Relaxed structures: TeS2

Shear strain was applied to TeS2 between [001] and [010]. The strain is the decrease of the right angle between them, in hundredths of a radian. Only the atoms relaxed in the strained cells.

TeS2 (C2), +2.25% shear strain between [001] and [010], relaxed in HSE06+D3 (VASP):
3
Lattice="-0.0365 -2.1807 -4.2241 0.0081 2.1798 -4.2244 4.8126 0.0596 -0.0334" pbc="T T T"
S 3.095 0.7 -5.003
S 1.718 0.658 -3.479
Te 4.796 0.059 -0.033

TeS2 (C2), +2.25% shear strain between [001] and [010], relaxed in rVV10 (our DFT code) (doubtful: it relaxed to a cell whose proportions differ from the given one's by over 8%):
3
Lattice="-0.0632 -2.0734 -3.8605 -0.0166 2.0725 -3.8605 5.0358 0.0567 0.0003" pbc="T T T"
S 3.217 0.614 -4.633
Te 4.96 -1.912 -3.864
S 1.765 0.571 -3.084

TeS2 (C2), +2.25% shear strain between [001] and [010], relaxed in r2SCAN+D3(BJ) (our DFT code) (doubtful: it relaxed to a cell whose proportions differ from the given one's by over 8%):
3
Lattice="-0.0388 -2.0967 -3.9577 0.0067 2.0958 -3.958 4.9098 0.0573 -0.0295" pbc="T T T"
S 3.156 0.647 -4.738
Te 4.857 -1.985 -3.99
S 1.75 0.604 -3.204

TeS2 (C2), +4.5% shear strain between [001] and [010], relaxed in HSE06+D3 (VASP):
3
Lattice="-0.0588 -2.1812 -4.2239 0.0303 2.1793 -4.2246 4.8126 0.1192 -0.0334" pbc="T T T"
S 3.109 0.75 -5.004
Te 4.81 2.297 -4.257
S 1.735 0.668 -3.479

TeS2 (C2), +4.5% shear strain between [001] and [010], relaxed in rVV10 (our DFT code) (doubtful: it relaxed to a cell whose proportions differ from the given one's by over 8%):
3
Lattice="-0.0865 -2.0739 -3.8605 0.0067 2.0721 -3.8605 5.0358 0.1133 0.0003" pbc="T T T"
S 3.229 0.664 -4.632
Te 4.925 -1.858 -3.868
S 1.78 0.579 -3.082

TeS2 (C2), +4.5% shear strain between [001] and [010], relaxed in r2SCAN+D3(BJ) (our DFT code) (doubtful: it relaxed to a cell whose proportions differ from the given one's by over 8%):
3
Lattice="-0.0615 -2.0972 -3.9576 0.0294 2.0953 -3.9581 4.9098 0.1146 -0.0295" pbc="T T T"
S 3.169 0.697 -4.737
Te 4.819 -1.93 -3.993
S 1.765 0.612 -3.203

TeS2 (C2), +6.75% shear strain between [001] and [010], relaxed in HSE06+D3 (VASP):
3
Lattice="-0.0811 -2.1817 -4.2238 0.0526 2.1789 -4.2247 4.8126 0.1788 -0.0334" pbc="T T T"
S 3.123 0.801 -5.004
Te 4.815 2.353 -4.257
S 1.751 0.678 -3.479

TeS2 (C2), +6.75% shear strain between [001] and [010], relaxed in rVV10 (our DFT code) (doubtful: it relaxed to a cell whose proportions differ from the given one's by over 8%):
3
Lattice="-0.1098 -2.0743 -3.8605 0.03 2.0716 -3.8605 5.0358 0.17 0.0003" pbc="T T T"
S 3.24 0.715 -4.63
Te 4.889 -1.805 -3.871
S 1.795 0.588 -3.08

TeS2 (C2), +6.75% shear strain between [001] and [010], relaxed in r2SCAN+D3(BJ) (our DFT code) (doubtful: it relaxed to a cell whose proportions differ from the given one's by over 8%):
3
Lattice="-0.0842 -2.0976 -3.9575 0.0521 2.0949 -3.9583 4.9098 0.1719 -0.0295" pbc="T T T"
S 3.181 0.748 -4.736
Te 4.782 -1.876 -3.995
S 1.781 0.62 -3.201
